Relaxed point defects in ZnBe4Te5 (I-4)

Each is one defect in a periodic cell, named by the atoms that it adds and removes. Nearby atoms may have rearranged, and its site needn't be the most stable one. Unless it was free, the lattice is the bulk crystal's, which may come from another functional.

One interstitial H atom (Be20HTe25Zn5, charge +1), loosely relaxed in r2SCAN+rVV10:
51
Lattice="0 9.0446 -5.7288 9.0446 0 -5.7288 -4.5223 -4.5223 -8.5932" pbc="T T T"
Be 1.774 3.636 -17.171
Te 4.558 0.014 -15.754
Te 2.653 5.481 -15.844
Te 0.987 1.9 -15.652
Be 2.775 0.905 -14.315
Be -0.856 2.74 -14.297
Zn 4.545 4.538 -14.311
Te 1.9 -0.951 -12.99
Te -1.859 0.963 -12.983
Te 0.044 4.534 -12.89
Te 3.601 2.632 -12.81
Te 5.511 6.425 -12.799
Te 5.631 -2.42 -12.641
Be -3.563 1.779 -11.459
Be 5.448 1.787 -11.471
Be 1.821 3.615 -11.46
Be 7.281 5.391 -11.458
Be 3.652 7.273 -11.467
Be 3.565 -1.754 -11.432
Zn 0.023 0.024 -11.443
Be -1.654 5.41 -11.379
Te -2.606 3.583 -10.111
Te 6.431 3.563 -10.111
Te 2.677 5.474 -10.139
Te 4.545 0.007 -10.04
Te -0.921 -1.886 -9.932
Te 0.997 1.905 -9.935
Te 8.087 7.105 -9.885
Be 0.93 -2.735 -8.594
Be 6.308 -0.906 -8.607
Be -2.661 -0.802 -8.632
Be 2.763 0.907 -8.581
Be -0.851 2.771 -8.612
Be 8.193 2.767 -8.619
Zn 4.545 4.537 -8.58
Be 0.963 6.27 -8.619
H -3.856 -3.68 -7.964
Te 1.928 -0.954 -7.258
Te 7.133 0.995 -7.291
Te 1.969 8.066 -7.281
Te -1.834 1.004 -7.246
Te 0.039 4.534 -7.165
Te 3.589 2.64 -7.071
Zn -0.222 8.586 -6.077
Zn 0.066 0.022 -5.731
Be 5.421 1.783 -5.723
Be 1.809 3.631 -5.727
Te 4.548 0.009 -4.3
Te -0.893 -1.859 -4.185
Te 0.996 1.91 -4.203
Be 2.773 0.923 -2.87

One interstitial H atom (Be20HTe25Zn5, charge -1), loosely relaxed in r2SCAN+rVV10:
51
Lattice="0 9.0446 -5.7288 9.0446 0 -5.7288 -4.5223 -4.5223 -8.5932" pbc="T T T"
Be 1.748 3.598 -17.206
Te 2.609 5.463 -15.884
Te 4.513 -0.025 -15.78
Te 0.944 1.856 -15.701
Be -0.885 2.741 -14.361
Be 2.739 0.882 -14.344
Zn 4.508 4.599 -14.293
Te 1.887 -0.99 -13.032
Te -1.869 1.034 -12.943
Te 0.006 4.527 -12.925
Te 5.481 -2.645 -12.831
Te 3.565 2.626 -12.841
Te 5.502 6.41 -12.779
Be 3.634 7.267 -11.555
Be 3.609 -1.802 -11.504
Zn 0.028 -0.016 -11.502
Be 5.405 1.743 -11.504
Be 1.781 3.611 -11.488
Be -1.774 5.416 -11.476
Be -3.599 1.84 -11.408
Be 7.966 5.026 -11
Te 2.652 5.483 -10.186
Te 4.513 -0.029 -10.081
Te 6.379 3.465 -10.089
Te -2.642 3.613 -10.091
Te -0.959 -1.889 -9.978
Te 0.972 1.87 -9.98
Te 8.119 7.178 -9.898
Be -0.898 2.713 -8.667
Be 0.924 6.318 -8.692
Be 0.894 -2.741 -8.637
Be 6.245 -0.961 -8.602
Be -2.754 -0.911 -8.622
Be 2.785 0.911 -8.604
Be 8.094 2.628 -8.56
Zn 4.468 4.439 -8.587
Te 1.87 -0.952 -7.301
Te -1.897 0.958 -7.302
Te 0.019 4.52 -7.348
Te 1.897 8.061 -7.281
Te 7.131 0.872 -7.237
Te 3.531 2.598 -7.058
Zn -0.013 -0.009 -5.772
Be 5.385 1.742 -5.8
Zn 0.002 9.012 -5.746
Be 1.081 3.979 -5.267
H 0.002 4.501 -4.492
Te 4.505 -0.017 -4.322
Te -0.964 -1.886 -4.248
Te 0.918 1.824 -4.177
Be 2.75 0.878 -2.88

One interstitial H atom (Be40HTe50Zn10, atomic moments summing to 0.6 μB), relaxed in r2SCAN+rVV10:
101
Lattice="-9.0446 -9.0446 -5.7288 -13.5669 4.5223 -2.8644 9.0446 0 -11.4577" pbc="T T T"
Zn -13.57 -4.519 -20.028
Be -3.623 -7.266 -17.194
Be -7.264 -5.421 -17.182
Be -10.798 -3.639 -17.143
Te -11.671 -5.493 -15.831
Te -2.625 -5.479 -15.849
Te -6.413 -3.565 -15.841
Te -9.995 -1.883 -15.656
Te 0.949 -7.199 -15.57
Be 0.9 -2.759 -14.353
Be -9.941 -6.312 -14.32
Be -0.92 -6.299 -14.302
Zn -13.572 -4.52 -14.327
Zn -4.517 -4.521 -14.322
Be -8.145 -2.743 -14.325
Be -11.793 -0.895 -14.324
Be -2.747 -0.89 -14.317
Be -6.311 0.895 -14.324
Te -1.908 -8.096 -12.978
Te -7.151 -0.962 -12.981
Te 1.889 -0.966 -12.997
Te -1.893 0.962 -12.978
Te -18.088 -4.532 -12.901
Te -9.044 -4.527 -12.891
Te -0.003 -4.519 -12.894
Te -5.481 -6.411 -12.8
Te -12.611 -2.626 -12.806
Te -3.561 -2.624 -12.799
Te 5.472 -2.638 -12.812
Te -5.49 2.615 -12.8
Be -3.631 -7.267 -11.463
Be -16.313 -5.425 -11.458
Be -7.268 -5.42 -11.453
Be -10.831 -3.623 -11.465
Be -1.776 -3.615 -11.459
Be -14.468 -1.777 -11.467
Be -5.419 -1.773 -11.465
Be 3.619 -1.777 -11.476
Zn -9.05 0.011 -11.477
Zn 0.003 -0.002 -11.464
Be -3.628 1.777 -11.462
Be -7.273 3.617 -11.461
Te -11.688 -5.486 -10.135
Te -2.626 -5.477 -10.127
Te -15.449 -3.572 -10.119
Te -6.414 -3.559 -10.12
Te 2.623 -3.558 -10.125
Te -10.014 -1.879 -9.955
Te -13.569 0.002 -10.031
Te -4.52 -0.002 -10.021
Te 4.52 -0.004 -10.033
Te -8.076 -7.136 -9.916
Te -0.958 -1.889 -9.936
Te -8.092 1.889 -9.941
Te 0.963 1.891 -9.935
Be -6.277 -8.143 -8.593
Be -9.966 -6.282 -8.614
Zn -13.562 -4.528 -8.592
Zn -4.502 -4.492 -8.611
Be -17.158 -2.749 -8.587
Be -8.145 -2.698 -8.63
Be 0.896 -2.736 -8.6
Be -11.795 -0.893 -8.591
Be -2.74 -0.896 -8.588
Be -6.304 0.905 -8.597
Be 2.746 0.901 -8.592
Be -9.946 2.739 -8.604
Te -7.153 -0.946 -7.257
Te -10.931 -8.082 -7.248
Te -18.086 -4.522 -7.159
Te -9.114 -4.447 -7.218
Te 1.891 -0.951 -7.25
Te -16.198 -0.948 -7.248
Te -10.938 0.958 -7.249
Te -1.889 0.952 -7.244
Te -14.524 -6.417 -7.068
Te -5.401 -6.421 -7.102
Te -12.626 -2.623 -7.071
Te -3.561 -2.62 -7.066
Te -5.484 2.63 -7.079
H -8.004 -6.647 -6.667
Be -7.345 -5.582 -5.836
Be -10.853 -3.596 -5.715
Be -1.778 -3.617 -5.725
Be -14.476 -1.77 -5.73
Be -5.441 -1.804 -5.735
Zn -9.045 0.004 -5.729
Zn 0.006 0.016 -5.714
Be -12.668 1.79 -5.728
Be -3.636 1.77 -5.744
Te -6.46 -3.624 -4.444
Te -11.674 3.581 -4.38
Te -13.568 0.005 -4.297
Te -4.529 -0.013 -4.302
Te -10.008 -1.882 -4.203
Te -0.955 -1.885 -4.203
Te -8.085 1.895 -4.202
Zn -4.559 -4.516 -2.896
Be -2.747 -0.896 -2.859
Be -6.3 0.897 -2.864
Be -9.945 2.748 -2.869
